Relaxed surfaces of HgCdTe2 (F-43m)

Miller indices refer to the conventional cell with roughly a = 13.0 Å. A slab's termination, or an adsorbate's site, needn't be the most stable one. Unless it was free, the lattice is the bulk crystal's, which may come from another functional.

A (110) slab (12 Cd, 12 Hg and 24 Te atoms), relaxed in r2SCAN+rVV10 with the first 16 atoms held:
48
Lattice="9.2228 0 0 0 13.043 0 0 0 25.9133" pbc="T T F"
Te 2.301 3.261 11.801
Te 6.922 3.261 11.801
Cd 0 4.894 11.811
Hg 4.611 4.89 11.808
Te 2.311 9.782 11.811
Te 6.912 9.782 11.811
Hg 0 11.411 11.804
Cd 4.611 11.416 11.802
Te 0 0 14.112
Hg 2.308 1.632 14.112
Hg 6.915 1.632 14.112
Te 0 6.521 14.112
Te 4.611 6.528 14.112
Cd 2.301 8.149 14.112
Cd 6.922 8.149 14.112
Te 4.611 13.036 14.112
Te 2.303 3.153 6.988
Te 6.92 3.153 6.988
Te 2.302 9.677 6.954
Te 6.921 9.677 6.954
Hg 4.611 4.444 7.819
Cd 0 4.461 7.814
Hg 0 10.982 7.787
Cd 4.611 10.971 7.785
Cd 2.31 1.724 9.399
Cd 6.912 1.724 9.399
Hg 2.31 8.282 9.376
Hg 6.913 8.282 9.376
Te 4.611 0.062 9.544
Te 0 0.075 9.552
Te 0 6.603 9.561
Te 4.611 6.601 9.558
Te 2.315 3.337 16.372
Te 6.908 3.337 16.372
Te 2.293 9.86 16.353
Te 6.93 9.86 16.353
Cd 0 4.972 16.502
Hg 4.611 5.042 16.543
Cd 4.611 11.49 16.521
Hg 0 11.571 16.562
Cd 2.317 1.19 18.118
Cd 6.906 1.19 18.118
Hg 2.302 7.719 18.108
Hg 6.921 7.719 18.108
Te 0 6.41 18.92
Te 4.611 12.918 18.932
Te 4.611 6.435 18.962
Te 0 12.963 18.974

A (110) slab (12 Cd, 12 Hg and 24 Te atoms), relaxed in r2SCAN+rVV10:
48
Lattice="9.2228 0 0 0 13.043 0 0 0 28.2234" pbc="T T F"
Te 2.091 3.131 7.047
Te 7.132 3.131 7.047
Hg 4.611 3.878 7.511
Cd 0 4.624 8.057
Te 0 12.901 9.166
Te 4.611 12.988 9.232
Te 4.611 6.425 9.298
Cd 2.282 1.485 9.425
Cd 6.941 1.485 9.425
Te 0 6.874 9.601
Hg 2.584 7.981 10.233
Hg 6.639 7.981 10.233
Te 2.245 3.311 11.689
Te 6.978 3.311 11.689
Cd 4.611 11.757 11.689
Hg 0 11.863 11.658
Hg 4.611 4.829 11.778
Cd 0 5.032 11.816
Te 2.311 10.055 11.943
Te 6.911 10.055 11.943
Te 0 0.17 14.112
Te 4.611 0.197 14.112
Hg 2.32 1.862 14.112
Hg 6.903 1.862 14.112
Te 4.611 6.521 14.112
Te 0 6.663 14.112
Cd 2.363 8.248 14.112
Cd 6.86 8.248 14.112
Te 2.311 10.055 16.281
Te 6.911 10.055 16.281
Hg 4.611 4.829 16.445
Cd 0 5.032 16.407
Te 2.245 3.311 16.534
Te 6.978 3.311 16.534
Cd 4.611 11.757 16.535
Hg 0 11.863 16.566
Hg 2.584 7.981 17.991
Hg 6.639 7.981 17.991
Te 0 6.874 18.623
Cd 2.282 1.485 18.798
Cd 6.941 1.485 18.798
Te 4.611 6.425 18.925
Te 4.611 12.988 18.992
Te 0 12.901 19.057
Cd 0 4.624 20.167
Hg 4.611 3.878 20.713
Te 2.091 3.131 21.176
Te 7.132 3.131 21.176

A (100) slab (8 Cd, 8 Hg and 16 Te atoms), relaxed in r2SCAN+rVV10 with the first 12 atoms held:
32
Lattice="9.2228 0 0 0 9.2228 0 0 0 27.4276" pbc="T T F"
Te 2.311 2.301 12.082
Te 6.912 2.301 12.082
Te 2.311 6.922 12.082
Te 6.912 6.922 12.082
Cd 2.301 0 13.716
Cd 6.922 0 13.716
Hg 2.304 4.611 13.711
Hg 6.919 4.611 13.711
Te 0 0 15.343
Te 4.611 0 15.336
Te 4.611 4.611 15.343
Te 0 4.611 15.35
Hg 2.29 0 8.612
Te 4.918 0 8.746
Te 8.885 0 8.738
Te 0.367 4.611 8.726
Te 4.318 4.611 8.738
Cd 6.953 4.611 8.698
Hg 0.007 2.321 10.42
Cd 4.605 2.316 10.427
Hg 0.007 6.902 10.42
Cd 4.605 6.907 10.427
Cd 0.001 2.298 16.997
Hg 4.591 2.299 17.002
Cd 0.001 6.925 16.997
Hg 4.591 6.924 17.002
Te 2.291 1.975 18.695
Te 6.916 2.627 18.684
Cd 2.305 4.611 18.723
Te 6.916 6.596 18.684
Te 2.291 7.248 18.695
Hg 6.928 0 18.822

A (331) slab (16 Cd, 16 Hg and 32 Te atoms), relaxed in r2SCAN+rVV10 with the first 24 atoms held:
64
Lattice="9.2228 0 0 4.6114 20.1006 0 0 0 25.2338" pbc="T T F"
Te 4.611 1.058 10.562
Te 9.223 1.065 10.56
Te 6.912 11.109 10.566
Te 11.533 11.109 10.566
Hg 4.611 6.347 11.686
Cd 9.223 6.352 11.687
Hg 6.915 16.399 11.683
Hg 11.53 16.399 11.683
Te 2.301 4.76 12.053
Te 6.922 4.76 12.053
Te 4.611 14.804 12.059
Te 9.223 14.811 12.058
Hg 0 -0.002 13.178
Cd 4.611 0.002 13.175
Cd 6.922 10.047 13.181
Cd 11.524 10.047 13.181
Te 4.611 8.47 13.552
Te 9.223 8.463 13.554
Te 6.922 18.515 13.559
Te 11.524 18.515 13.559
Hg 2.308 3.704 14.676
Hg 6.915 3.704 14.676
Cd 4.611 13.757 14.68
Hg 9.223 13.752 14.678
Te 9.223 13.334 7.293
Te 2.199 3.277 7.352
Te 7.024 3.277 7.352
Te 4.611 13.324 7.359
Hg 4.611 4.474 7.686
Cd 6.918 14.734 7.806
Cd 11.528 14.734 7.806
Cd 9.223 4.856 7.893
Te 4.611 7.127 8.78
Te 6.913 17.321 8.837
Te 11.533 17.321 8.837
Te 9.223 7.385 8.952
Hg 2.457 8.728 9.315
Hg 6.766 8.728 9.315
Cd 9.223 18.741 9.342
Hg 4.611 18.793 9.296
Cd 2.308 2.697 10.142
Cd 6.915 2.697 10.142
Cd 4.611 12.731 10.141
Hg 9.223 12.82 10.091
Te 4.611 2.102 14.956
Te 9.223 2.094 14.97
Te 6.911 12.158 14.951
Te 11.534 12.158 14.951
Cd 9.223 7.178 16.175
Cd 6.897 17.199 16.224
Cd 11.549 17.199 16.224
Hg 4.611 7.081 16.286
Te 9.223 15.696 16.621
Te 2.277 5.612 16.662
Te 6.946 5.612 16.662
Te 4.611 15.668 16.658
Hg 9.223 0.247 17.111
Cd 4.611 0.3 17.08
Hg 6.923 10.322 17.079
Hg 11.523 10.322 17.079
Te 4.611 9.291 18.112
Te 9.223 9.271 18.117
Te 6.933 19.323 18.126
Te 11.513 19.323 18.126

A (210) slab (16 Cd, 16 Hg and 32 Te atoms), relaxed in r2SCAN+rVV10 with the first 20 atoms held:
64
Lattice="13.043 0 0 -6.5215 14.5825 0 0 0 26.046" pbc="T T F"
Te 0 0 11.565
Te 6.521 0 11.565
Te -3.261 7.297 11.568
Te 3.261 7.285 11.562
Cd 1.627 5.105 12.298
Hg 8.153 5.103 12.292
Cd -1.627 12.4 12.292
Hg 4.89 12.393 12.294
Te 3.261 2.92 13.017
Te 9.782 2.913 13.029
Te -0.007 10.208 13.023
Te 6.528 10.208 13.023
Cd 8.149 0.728 13.748
Hg 1.632 0.73 13.754
Cd -1.627 8.016 13.754
Hg 4.89 8.022 13.751
Te 0 5.833 14.481
Te 6.521 5.833 14.481
Te -3.261 13.118 14.478
Te 3.261 13.13 14.484
Te 3.081 6.089 6.987
Te -0.212 13.489 6.974
Hg -0.781 11.208 8.22
Te 10.004 1.377 8.392
Te 3.436 1.5 8.419
Cd 2.216 3.998 8.432
Te 0.287 8.69 8.353
Te 6.77 8.673 8.436
Hg 8.114 3.079 9.043
Cd 4.68 6.798 9.038
Cd 4.861 10.367 9.062
Cd 1.404 14.07 9.065
Hg -1.114 6.901 9.848
Hg -4.319 14.126 9.865
Te -0.03 4.331 10.133
Te -3.167 11.602 10.053
Te 6.265 4.545 10.223
Te 2.997 11.841 10.226
Cd 4.816 2.105 10.772
Hg 11.289 2.105 10.796
Hg 1.526 9.379 10.777
Cd 8.118 9.499 10.797
Hg 4.803 3.755 15.216
Hg 1.544 11.041 15.222
Cd 11.37 3.618 15.253
Cd 8.13 10.873 15.272
Te -0.281 1.158 15.84
Te -3.506 8.431 15.854
Te 6.585 1.614 15.963
Te 3.303 8.903 15.968
Cd 2.176 6.402 16.139
Hg -1.088 13.701 16.134
Hg 1.593 2.748 16.919
Hg -1.656 10.065 16.895
Cd 4.68 13.289 16.997
Hg 7.814 5.801 17.156
Te 10.037 4.254 17.619
Te 6.807 11.592 17.616
Cd 8.908 1.733 17.694
Te 3.485 4.494 17.666
Cd 5.647 9.11 17.652
Te 0.239 11.806 17.659
Te 5.98 6.737 18.9
Te 2.857 13.974 18.909
